Relaxed structures from a DFT study of these cases:
- an O vacancy near the interface of monoclinic HfO2(001) on amorphous SiO2
- an O vacancy with added 2 H near the interface of monoclinic HfO2(001) on amorphous SiO2

They can include metastable forms and reference structures, such as a clean host or a free molecule. Learned potentials proposed many of the starting structures, and made any amorphous part.

A periodic cell (H2Hf50O177Si39, charge +1, net moment 1 μB), relaxed in r2SCAN:
268
Lattice="11.4649 0 0 0.1224 11.5557 0 0 0 26.6217" pbc="T T T"
O 3.357 11.304 0.03
O 10.663 1.712 0.058
O 0.583 4.058 0.07
O 2.863 8.639 0.091
O 7.928 8.819 0.111
O 6.111 4.289 0.19
O 1.171 6.733 0.19
O 0.568 9.315 0.502
O 7.403 0.323 0.612
O 9.699 5.272 0.582
Hf 5.638 11.423 0.7
O 5.45 6.997 0.807
H 2.824 2.474 0.942
Hf 3.521 6.806 0.999
Hf 9.99 9.016 0.951
Hf 7.832 4.558 1.198
Hf 9.14 0.796 1.337
Hf 0.854 2.257 1.253
Hf 4.674 3.194 1.515
Hf 0.175 5.6 1.606
Hf 2.405 10.101 1.554
O 8.344 2.748 1.696
Hf 6.829 8.006 1.693
O 1.239 0.339 1.765
O 3.617 4.909 1.774
O 5.875 9.746 1.885
O 10.643 7.363 1.988
O 10.141 10.712 2.345
O 5.476 1.455 2.398
O 7.788 6.161 2.445
O 0.956 3.811 2.583
O 3.317 8.388 2.571
O 10.831 1.779 2.709
O 6.325 4.036 2.725
O 8.63 8.685 2.714
O 3.89 10.994 2.733
O 1.729 6.321 2.805
O 8.176 0.602 3.239
O 3.621 2.906 3.326
O 10.369 5.146 3.251
O 1.257 9.762 3.27
O 5.935 7.608 3.519
Hf 0.221 0.036 3.645
Hf 7.158 2.31 3.675
Hf 9.526 6.999 3.721
Hf 2.619 4.663 3.75
Hf 4.86 9.374 3.752
Hf 3.994 1.045 4.067
Hf 1.795 7.97 4.148
Hf 8.684 10.335 4.079
Hf 10.881 3.371 4.164
Hf 6.341 5.701 4.181
O 1.952 0.815 4.392
O 6.675 10.07 4.439
O 8.867 3.071 4.465
O 4.348 5.433 4.463
O 11.256 7.58 4.558
O 5.904 1.341 5.035
O 10.565 10.578 5.018
O 1.336 3.653 5.126
O 8.246 5.95 5.106
O 3.675 8.276 5.162
O 11.167 1.489 5.324
O 6.611 3.805 5.345
O 4.393 10.754 5.334
O 2.085 6.095 5.41
O 8.974 8.411 5.367
O 3.618 2.02 5.936
O 1.382 8.988 5.926
O 8.301 11.32 5.905
O 10.514 4.384 5.967
O 5.983 6.591 6.055
Hf 1.606 1.748 6.303
Hf 8.495 4.071 6.343
Hf 6.309 10.975 6.304
Hf 3.952 6.372 6.391
Hf 10.867 8.631 6.353
Hf 9.923 0.432 6.709
Hf 5.341 2.764 6.725
Hf 0.79 5.072 6.811
Hf 7.726 7.361 6.795
Hf 3.128 9.668 6.761
O 2.148 11.452 7.033
O 8.977 2.247 7.11
O 4.373 4.538 7.124
O 6.735 9.137 7.091
O 11.332 6.867 7.23
O 10.898 10.288 7.631
O 6.23 1.055 7.653
O 1.674 3.353 7.724
O 8.595 5.659 7.76
O 4.026 7.962 7.769
O 0.113 1.3 7.946
O 4.799 10.528 7.927
O 7.029 3.638 7.978
O 2.462 5.925 8.041
O 9.369 8.202 8.034
O 8.838 0.089 8.508
O 2.029 9.309 8.512
O 4.315 2.45 8.553
O 11.178 4.717 8.628
O 6.691 7.046 8.681
Hf 7.926 1.882 8.905
Hf 1.102 11.123 8.886
Hf 3.338 4.216 8.99
Hf 5.683 8.814 8.952
Hf 10.243 6.522 9.084
Hf 4.717 0.605 9.293
Hf 0.179 2.899 9.388
Hf 7.118 5.215 9.442
Hf 9.394 9.843 9.364
Hf 2.508 7.56 9.471
O 2.719 0.269 9.662
O 7.408 9.539 9.728
O 9.652 2.445 9.858
O 5.112 4.907 9.854
O 0.544 7.105 9.922
O 6.609 0.845 10.248
O 11.275 10.137 10.197
O 2.047 3.181 10.315
O 8.986 5.373 10.392
O 4.451 7.741 10.395
O 7.344 3.298 10.531
O 5.149 10.237 10.513
O 0.476 0.999 10.553
O 2.847 5.607 10.643
O 9.705 7.913 10.737
O 4.333 1.608 11.083
O 2.124 8.833 11.117
O 8.984 10.959 11.136
O 11.269 3.865 11.267
Hf 2.328 1.213 11.547
O 6.736 6.117 11.521
Hf 9.228 3.624 11.597
Hf 4.727 5.919 11.642
Hf 7.073 10.462 11.612
Hf 0.125 8.237 11.727
Hf 6.146 2.194 11.8
Hf 10.77 11.535 11.842
Hf 3.873 9.463 11.909
Hf 1.57 4.59 12.054
O 3.029 11.135 12.347
Hf 8.421 7.03 12.412
O 7.541 8.764 12.385
O 5.023 3.855 12.481
O 1.475 6.862 12.576
O 11.012 9.826 12.705
O 9.654 1.656 12.792
O 7.225 0.664 12.877
O 2.56 2.888 12.87
O 4.02 7.705 13.008
O 7.623 3.068 13.051
O 9.365 4.936 13.094
O 5.462 10.508 13.088
O 0.711 0.65 13.161
O 10.494 7.068 13.203
O 3.303 5.386 13.279
O 4.797 1.599 13.623
Si 4.022 3.111 13.561
Si 2.728 6.877 13.602
Si 8.266 1.699 13.65
O 0.486 4.774 13.675
Si 10.594 5.571 13.964
Si 5.039 0.043 14.253
O 1.603 9.808 14.272
O 8.065 6.914 14.382
Si 0.839 11.278 14.48
O 10.786 11.015 15.041
O 3.952 3.564 15.065
O 2.299 7.386 15.078
O 3.926 11.042 15.091
O 8.222 1.657 15.272
O 6.16 0.215 15.389
Si 1.603 8.78 15.545
O 8.943 9.107 15.54
O 10.392 5.35 15.56
O 1.52 0.389 15.742
Si 8.226 7.654 15.792
O 11.516 8.631 15.955
Si 10.338 9.767 15.992
Si 6.915 1.351 16.239
Si 2.907 11.1 16.33
O 6.022 2.701 16.449
Si 4.64 3.561 16.515
O 6.773 7.813 16.464
O 2.45 9.571 16.692
O 4.84 5.117 16.884
O 9.065 6.912 16.997
Si 10.261 5.835 17.1
O 3.536 2.925 17.496
O 10.209 10.333 17.482
O 3.424 0.281 17.605
O 0.189 6.513 17.572
O 7.239 0.735 17.696
O 4.582 7.665 17.728
Si 6.094 8.273 17.84
O 6.322 9.861 17.912
Si 4.218 6.104 18.015
O 2.638 5.91 18.172
O 9.987 4.696 18.271
Si 3.091 1.668 18.388
O 1.515 1.695 18.711
Si 7.05 11.055 18.726
Si 1.214 6.316 18.798
Si 10.068 10.556 19.06
O 6.674 7.654 19.247
O 4.959 5.657 19.384
O 8.478 10.656 19.395
O 10.757 0.334 19.452
O 1.362 7.675 19.64
O 4 1.738 19.71
Si 10.689 4.355 19.729
O 0.629 5.162 19.77
Si 0.388 1.443 19.851
O 10.751 9.325 19.867
O 5.976 11.398 19.878
O 11.005 2.801 19.991
Si 6.163 6.41 20.143
O 7.388 5.409 20.419
O 1.804 10.103 20.411
Si 0.725 8.883 20.471
Si 4.826 0.768 20.695
O 9.782 4.782 21.016
O 1.188 0.976 21.207
Si 2.201 11.199 21.549
O 3.804 11.5 21.527
O 5.809 1.662 21.605
O 5.542 6.795 21.612
Si 8.319 4.939 21.651
O 5.182 4.154 22.041
O 0.513 8.465 22.032
O 7.703 3.54 22.267
Si 6.192 2.953 22.461
Si 5.035 5.652 22.635
O 8.287 6.096 22.829
O 1.754 10.54 22.978
O 3.542 5.837 23.152
Si 0.719 9.332 23.38
O 10.753 9.87 23.9
O 5.921 2.472 24.004
O 5.978 5.686 23.98
Si 7.354 6.508 24.098
O 9.879 0.744 24.321
O 7.02 8.058 24.348
O 11.437 2.837 24.427
O 1.612 4.835 24.361
O 8.203 10.305 24.438
O 3.416 1.357 24.537
Si 3.144 5.21 24.594
O 1.285 8.406 24.586
Si 9.706 10.752 24.74
O 10.579 5.302 24.777
Si 4.625 2.386 24.952
O 3.957 3.85 25.017
Si 11.092 1.433 25.108
Si 0.322 4.274 25.078
O 0.953 0.452 25.163
Si 7.214 9.363 25.311
O 8.086 5.942 25.467
Si 2.442 0.821 25.731
O 3.492 6.215 25.754
Si 9.683 6.153 25.803
O 5.908 10.187 25.752
H 5.814 4.78 26.029
O 10.126 7.666 25.973
Si 1.363 8.223 26.18
O 9.887 10.736 26.367
O 5.027 1.887 26.463

A periodic cell (H2Hf50O177Si39, charge +4), relaxed in r2SCAN:
268
Lattice="11.4649 0 0 0.1224 11.5557 0 0 0 26.6217" pbc="T T T"
O 10.492 1.797 0.043
O 6.221 4.115 0.089
O 1.063 6.702 0.125
O 2.841 8.557 0.147
O 7.862 8.857 0.142
O 9.729 5.293 0.538
O 0.549 9.323 0.503
O 7.386 0.349 0.581
O 5.449 6.927 0.806
Hf 5.699 11.413 0.86
Hf 3.532 6.727 1.012
Hf 9.961 9.021 0.997
Hf 0.658 2.219 1.23
Hf 7.894 4.538 1.168
Hf 9.11 0.769 1.38
Hf 4.83 3.19 1.496
O 1.368 0.419 1.601
Hf 0.166 5.582 1.591
Hf 2.333 10.059 1.578
O 8.384 2.746 1.728
O 3.632 4.788 1.675
Hf 6.847 7.924 1.703
O 5.956 9.703 1.921
O 10.657 7.356 1.98
O 5.577 1.454 2.385
O 7.805 6.12 2.431
O 10.166 10.701 2.363
O 0.919 3.753 2.51
O 3.95 11.031 2.477
O 3.31 8.388 2.584
O 10.813 1.725 2.67
O 6.332 4.006 2.682
O 1.802 6.255 2.733
O 8.636 8.654 2.717
O 3.474 2.745 3.026
O 8.165 0.563 3.239
O 10.377 5.129 3.223
O 1.257 9.762 3.223
O 5.922 7.566 3.507
Hf 0.207 0.014 3.685
Hf 7.195 2.298 3.712
Hf 2.639 4.579 3.694
Hf 9.55 6.984 3.742
Hf 4.88 9.334 3.733
Hf 3.992 1.022 4.032
Hf 8.685 10.294 4.125
Hf 10.888 3.38 4.194
Hf 6.357 5.672 4.21
Hf 1.832 7.906 4.174
O 1.97 0.73 4.354
O 4.36 5.308 4.416
O 6.685 10.024 4.447
O 8.902 3.03 4.48
O 11.289 7.548 4.545
O 5.901 1.323 5.007
O 10.591 10.58 5.018
O 1.357 3.64 5.067
O 8.268 5.941 5.099
O 3.71 8.243 5.154
O 4.381 10.747 5.238
O 11.201 1.479 5.293
O 6.647 3.783 5.324
O 2.112 6.085 5.364
O 9.011 8.407 5.359
O 3.621 2.095 5.793
O 10.537 4.388 5.944
O 1.404 8.997 5.871
O 8.31 11.306 5.904
O 5.99 6.566 6.029
Hf 1.628 1.735 6.298
Hf 6.31 10.959 6.305
Hf 8.511 4.061 6.376
Hf 3.961 6.35 6.399
Hf 10.896 8.616 6.371
Hf 9.935 0.426 6.744
Hf 5.35 2.751 6.729
Hf 0.816 5.069 6.826
Hf 7.74 7.352 6.818
Hf 3.142 9.652 6.766
O 2.204 11.463 7.021
O 9.012 2.247 7.117
O 4.412 4.532 7.122
O 6.751 9.124 7.076
O 11.375 6.866 7.229
O 6.24 1.041 7.632
O 10.921 10.272 7.621
O 1.688 3.335 7.684
O 8.615 5.642 7.757
O 4.039 7.939 7.754
O 0.135 1.281 7.928
O 4.809 10.514 7.887
O 7.039 3.62 7.969
O 2.482 5.9 8.019
O 9.388 8.184 8.022
O 8.859 0.081 8.505
O 4.283 2.412 8.489
O 2.033 9.292 8.476
O 11.2 4.708 8.607
O 6.705 7.034 8.662
Hf 7.945 1.878 8.928
Hf 1.124 11.116 8.896
Hf 3.362 4.206 8.999
Hf 5.699 8.805 8.959
Hf 10.262 6.515 9.105
Hf 4.726 0.594 9.3
Hf 0.189 2.892 9.399
Hf 9.41 9.823 9.387
Hf 7.134 5.209 9.473
Hf 2.525 7.551 9.49
O 2.737 0.246 9.664
O 7.419 9.532 9.721
O 9.668 2.441 9.864
O 5.129 4.881 9.858
O 0.564 7.087 9.927
O 6.621 0.851 10.24
O 11.298 10.141 10.192
O 2.062 3.184 10.296
O 9.016 5.367 10.389
O 4.476 7.74 10.383
O 0.497 1.001 10.545
O 7.369 3.299 10.534
O 5.162 10.243 10.499
O 2.871 5.613 10.636
O 9.725 7.925 10.725
O 4.345 1.634 11.052
O 2.147 8.835 11.097
O 9.002 10.957 11.129
O 11.288 3.865 11.264
O 6.759 6.115 11.514
Hf 2.344 1.223 11.556
Hf 9.251 3.632 11.626
Hf 7.088 10.471 11.618
Hf 4.743 5.914 11.658
Hf 0.142 8.241 11.736
Hf 6.159 2.202 11.81
Hf 10.789 11.544 11.85
Hf 3.895 9.471 11.913
Hf 1.58 4.605 12.071
O 3.049 11.142 12.338
O 7.55 8.772 12.382
O 5.042 3.867 12.487
Hf 8.434 7.045 12.457
O 1.498 6.868 12.578
O 11.029 9.831 12.7
O 9.671 1.666 12.786
O 7.245 0.671 12.871
O 2.579 2.904 12.867
O 4.041 7.701 12.995
O 7.64 3.073 13.054
O 9.378 4.947 13.128
O 5.474 10.523 13.086
O 0.738 0.665 13.154
O 10.51 7.077 13.198
O 3.318 5.39 13.287
O 4.808 1.608 13.607
Si 4.038 3.127 13.572
Si 2.749 6.886 13.61
Si 8.286 1.703 13.655
O 0.494 4.782 13.681
Si 10.613 5.593 13.995
Si 5.055 0.057 14.259
O 1.627 9.837 14.276
O 8.108 6.976 14.42
Si 0.867 11.309 14.489
O 10.807 11.045 15.033
O 3.984 3.571 15.079
O 2.318 7.411 15.077
O 3.946 11.061 15.105
O 8.252 1.662 15.273
O 6.177 0.244 15.389
Si 1.618 8.804 15.546
O 10.459 5.426 15.604
O 8.945 9.178 15.627
O 1.544 0.418 15.754
Si 8.249 7.706 15.845
O 11.525 8.654 15.941
Si 10.372 9.813 16.012
Si 6.944 1.371 16.242
Si 2.925 11.119 16.342
O 6.067 2.731 16.459
Si 4.683 3.587 16.526
O 6.789 7.813 16.513
O 2.457 9.592 16.704
O 4.841 5.144 16.908
O 9.099 6.969 17.04
Si 10.305 5.91 17.147
O 3.596 2.938 17.523
O 10.341 10.404 17.507
O 3.436 0.287 17.636
O 7.266 0.741 17.696
O 0.213 6.614 17.655
O 4.605 7.675 17.802
Si 6.125 8.262 17.901
O 6.375 9.848 17.983
Si 4.23 6.111 18.059
O 2.648 5.938 18.247
O 10.026 4.778 18.332
Si 3.158 1.687 18.408
Si 7.115 11.067 18.735
O 1.59 1.743 18.784
Si 1.242 6.393 18.871
Si 10.142 10.637 19.07
O 6.7 7.623 19.309
O 4.965 5.633 19.427
O 8.557 10.701 19.398
O 10.824 0.409 19.522
O 4.068 1.738 19.743
O 1.449 7.761 19.724
Si 10.699 4.453 19.8
Si 0.427 1.548 19.879
O 0.615 5.298 19.887
O 10.844 9.429 19.918
O 6.068 11.42 19.92
O 11.064 2.9 20.043
Si 6.164 6.381 20.191
O 7.362 5.356 20.508
Si 0.801 8.98 20.502
O 1.908 10.184 20.569
Si 4.949 0.817 20.716
O 9.775 4.809 21.104
O 1.236 1.088 21.284
Si 2.321 11.38 21.531
O 3.785 0.019 21.608
O 5.913 1.669 21.677
Si 8.312 4.953 21.743
O 5.534 6.76 21.671
O 5.165 4.104 22.141
O 0.614 8.666 22.106
O 7.71 3.579 22.45
Si 6.213 2.947 22.583
Si 5.021 5.619 22.685
O 8.252 6.149 22.895
O 3.524 5.803 23.194
O 1.866 10.83 23.245
Si 0.684 9.403 23.493
O 10.779 10.024 23.991
O 5.85 2.425 24.117
O 5.947 5.654 24.058
Si 7.294 6.533 24.147
O 3.379 1.275 24.171
O 9.723 0.789 24.336
O 1.555 4.742 24.261
O 11.032 3.038 24.354
O 6.896 8.073 24.406
O 8.138 10.296 24.496
Si 2.228 0.251 24.588
Si 3.071 5.133 24.593
O 1.335 8.495 24.628
O 10.618 5.524 24.754
Si 9.613 10.806 24.812
Si 4.464 2.272 24.926
Si 0.229 4.359 25.02
Si 10.858 1.634 25.063
O 3.792 3.725 25.057
O 0.897 0.939 25.174
Si 7.111 9.375 25.36
O 8.061 6.004 25.524
H 3.637 10.234 25.552
O 3.384 6.124 25.782
Si 9.663 6.253 25.804
O 5.779 10.203 25.803
O 2.927 10.862 25.8
H 5.982 4.54 25.868
O 10.068 7.778 25.972
Si 1.33 8.198 26.22
O 9.854 10.782 26.421
O 4.643 1.728 26.491
O 0.578 4.002 26.608

A periodic cell (H2Hf50O177Si39, charge +4), relaxed in r2SCAN:
268
Lattice="11.4649 0 0 0.1224 11.5557 0 0 0 26.6217" pbc="T T T"
O 10.486 1.809 0.042
O 6.231 4.073 0.071
O 1.069 6.731 0.145
O 2.838 8.596 0.133
O 7.879 8.84 0.15
O 9.741 5.311 0.529
O 0.548 9.351 0.507
O 7.417 0.403 0.563
O 5.446 6.941 0.787
Hf 5.762 11.382 0.866
Hf 3.525 6.753 0.996
Hf 9.962 9.037 1.005
Hf 0.642 2.242 1.237
Hf 7.9 4.545 1.151
Hf 9.128 0.784 1.387
Hf 4.825 3.199 1.491
O 1.354 0.449 1.633
Hf 0.169 5.599 1.595
Hf 2.343 10.078 1.563
O 8.399 2.771 1.738
O 3.65 4.813 1.682
Hf 6.855 7.91 1.701
O 5.999 9.705 1.947
O 10.659 7.37 1.983
O 5.584 1.474 2.372
O 7.811 6.12 2.424
O 10.17 10.715 2.37
O 0.922 3.771 2.513
O 3.968 11.043 2.454
O 3.318 8.405 2.574
O 10.804 1.745 2.678
O 6.324 4.018 2.67
O 1.808 6.269 2.736
O 8.639 8.661 2.726
O 3.471 2.753 3.015
O 8.157 0.57 3.236
O 10.382 5.142 3.226
O 1.268 9.777 3.219
O 5.918 7.562 3.501
Hf 0.219 0.027 3.683
Hf 7.197 2.311 3.706
Hf 2.644 4.594 3.694
Hf 9.555 6.996 3.746
Hf 4.888 9.338 3.732
Hf 3.999 1.032 4.024
Hf 8.69 10.304 4.128
Hf 10.89 3.394 4.198
Hf 6.359 5.676 4.211
Hf 1.836 7.923 4.168
O 1.982 0.737 4.359
O 4.365 5.308 4.426
O 8.905 3.038 4.485
O 11.295 7.56 4.545
O 6.692 10.02 4.459
O 5.905 1.331 4.999
O 10.596 10.591 5.018
O 1.361 3.652 5.067
O 8.27 5.949 5.097
O 3.715 8.252 5.15
O 4.385 10.757 5.23
O 11.211 1.489 5.295
O 6.65 3.79 5.321
O 2.117 6.096 5.364
O 9.018 8.415 5.365
O 3.628 2.109 5.784
O 10.54 4.4 5.947
O 1.41 9.009 5.869
O 8.314 11.318 5.904
O 5.994 6.577 6.028
Hf 1.637 1.745 6.297
Hf 6.315 10.966 6.305
Hf 8.515 4.068 6.377
Hf 3.965 6.357 6.399
Hf 10.902 8.625 6.372
Hf 9.943 0.435 6.743
Hf 5.354 2.759 6.726
Hf 0.822 5.079 6.826
Hf 7.745 7.36 6.819
Hf 3.147 9.661 6.765
O 2.213 11.474 7.022
O 9.02 2.256 7.12
O 4.42 4.541 7.126
O 6.76 9.134 7.082
O 11.382 6.875 7.229
O 6.245 1.05 7.629
O 10.926 10.281 7.62
O 1.695 3.344 7.683
O 8.62 5.651 7.757
O 4.044 7.948 7.752
O 0.141 1.289 7.928
O 4.815 10.522 7.884
O 7.044 3.627 7.968
O 2.488 5.907 8.02
O 9.394 8.191 8.025
O 8.863 0.087 8.503
O 4.284 2.417 8.485
O 2.037 9.299 8.474
O 11.206 4.716 8.607
O 6.708 7.039 8.662
Hf 7.95 1.885 8.927
Hf 1.129 11.123 8.896
Hf 3.367 4.213 8.999
Hf 5.703 8.811 8.958
Hf 10.267 6.522 9.105
Hf 4.73 0.601 9.298
Hf 0.194 2.899 9.399
Hf 9.415 9.831 9.386
Hf 7.139 5.216 9.473
Hf 2.53 7.558 9.489
O 2.742 0.251 9.665
O 7.425 9.534 9.725
O 9.673 2.446 9.866
O 5.136 4.884 9.861
O 0.569 7.093 9.927
O 6.625 0.857 10.238
O 11.302 10.148 10.191
O 2.067 3.19 10.296
O 9.021 5.371 10.389
O 4.48 7.745 10.383
O 0.502 1.006 10.546
O 7.374 3.304 10.534
O 5.167 10.248 10.497
O 2.877 5.618 10.636
O 9.731 7.928 10.728
O 4.35 1.64 11.05
O 2.151 8.84 11.096
O 9.006 10.965 11.127
O 11.293 3.871 11.265
O 6.765 6.122 11.516
Hf 2.349 1.227 11.556
Hf 9.256 3.638 11.627
Hf 7.094 10.475 11.618
Hf 4.749 5.918 11.658
Hf 0.147 8.245 11.737
Hf 6.164 2.206 11.809
Hf 10.793 11.55 11.849
Hf 3.9 9.475 11.912
Hf 1.586 4.609 12.07
O 3.054 11.146 12.338
O 7.562 8.781 12.389
O 5.048 3.87 12.489
Hf 8.441 7.051 12.462
O 1.504 6.87 12.576
O 11.032 9.835 12.698
O 9.676 1.67 12.788
O 7.249 0.676 12.87
O 2.585 2.907 12.866
O 4.045 7.705 12.994
O 7.645 3.077 13.054
O 9.385 4.952 13.131
O 5.479 10.524 13.083
O 0.741 0.666 13.156
O 10.518 7.081 13.202
O 3.325 5.393 13.287
O 4.812 1.61 13.606
Si 4.043 3.13 13.572
Si 2.753 6.888 13.609
Si 8.29 1.707 13.655
O 0.501 4.785 13.681
Si 10.621 5.596 13.997
Si 5.057 0.057 14.255
O 1.628 9.833 14.274
O 8.118 6.982 14.426
Si 0.868 11.305 14.488
O 10.808 11.04 15.031
O 3.986 3.568 15.081
O 2.321 7.408 15.077
O 3.948 11.059 15.098
O 8.252 1.664 15.273
O 6.18 0.238 15.387
Si 1.621 8.8 15.545
O 10.471 5.428 15.607
O 8.946 9.177 15.655
O 1.546 0.412 15.754
Si 8.253 7.701 15.857
O 11.528 8.651 15.943
Si 10.378 9.813 16.018
Si 6.945 1.364 16.242
Si 2.93 11.114 16.338
O 6.062 2.719 16.468
Si 4.679 3.577 16.53
O 6.792 7.794 16.523
O 2.463 9.587 16.701
O 4.842 5.133 16.917
O 9.101 6.957 17.05
Si 10.312 5.902 17.152
O 3.588 2.931 17.524
O 10.369 10.417 17.509
O 3.447 0.279 17.629
O 7.274 0.727 17.692
O 0.213 6.615 17.669
O 4.603 7.664 17.806
Si 6.125 8.248 17.907
O 6.376 9.835 17.98
Si 4.228 6.101 18.065
O 2.645 5.929 18.25
O 10.038 4.762 18.331
Si 3.164 1.673 18.409
Si 7.122 11.051 18.728
O 1.598 1.712 18.794
Si 1.244 6.387 18.881
Si 10.152 10.63 19.073
O 6.692 7.613 19.321
O 4.957 5.624 19.436
O 8.564 10.681 19.388
O 10.822 0.4 19.549
O 4.081 1.726 19.738
O 1.458 7.749 19.742
Si 10.706 4.44 19.802
Si 0.437 1.533 19.894
O 0.617 5.292 19.896
O 10.852 9.416 19.912
O 6.08 11.405 19.916
O 11.083 2.891 20.053
Si 6.157 6.369 20.201
O 7.356 5.341 20.51
Si 0.803 8.97 20.512
O 1.916 10.168 20.581
Si 4.962 0.803 20.71
O 9.772 4.793 21.101
O 1.25 1.072 21.299
Si 2.34 11.365 21.535
O 3.801 0.005 21.604
O 5.928 1.655 21.668
Si 8.311 4.939 21.741
O 5.529 6.739 21.684
O 5.164 4.082 22.149
O 0.597 8.67 22.116
O 7.712 3.566 22.454
Si 6.218 2.928 22.581
Si 5.018 5.597 22.697
O 8.252 6.135 22.892
O 3.518 5.767 23.205
O 1.884 10.811 23.263
Si 0.679 9.418 23.497
O 10.803 10.103 23.986
O 3.336 1.305 24.131
O 5.844 2.394 24.112
O 5.952 5.631 24.065
Si 7.296 6.516 24.146
O 1.566 4.631 24.255
O 9.612 0.827 24.357
O 10.862 3.132 24.382
O 6.892 8.05 24.417
O 8.166 10.244 24.476
Si 2.155 0.308 24.558
Si 3.061 5.099 24.602
O 1.308 8.505 24.635
O 10.689 5.622 24.758
Si 9.604 10.826 24.816
Si 4.45 2.253 24.902
O 0.795 1.028 24.998
Si 10.759 1.695 25.036
Si 0.209 4.38 25.022
O 3.825 3.72 25.099
Si 7.134 9.354 25.361
O 8.083 5.994 25.516
H 5.988 4.497 25.85
O 3.343 6.111 25.781
Si 9.681 6.286 25.803
O 5.849 10.221 25.827
O 2.842 11.151 25.945
O 10.07 7.813 25.975
H 3.346 0.292 26.246
Si 1.328 8.224 26.225
O 9.852 10.795 26.424
O 4.573 1.645 26.464
O 0.57 4.017 26.607
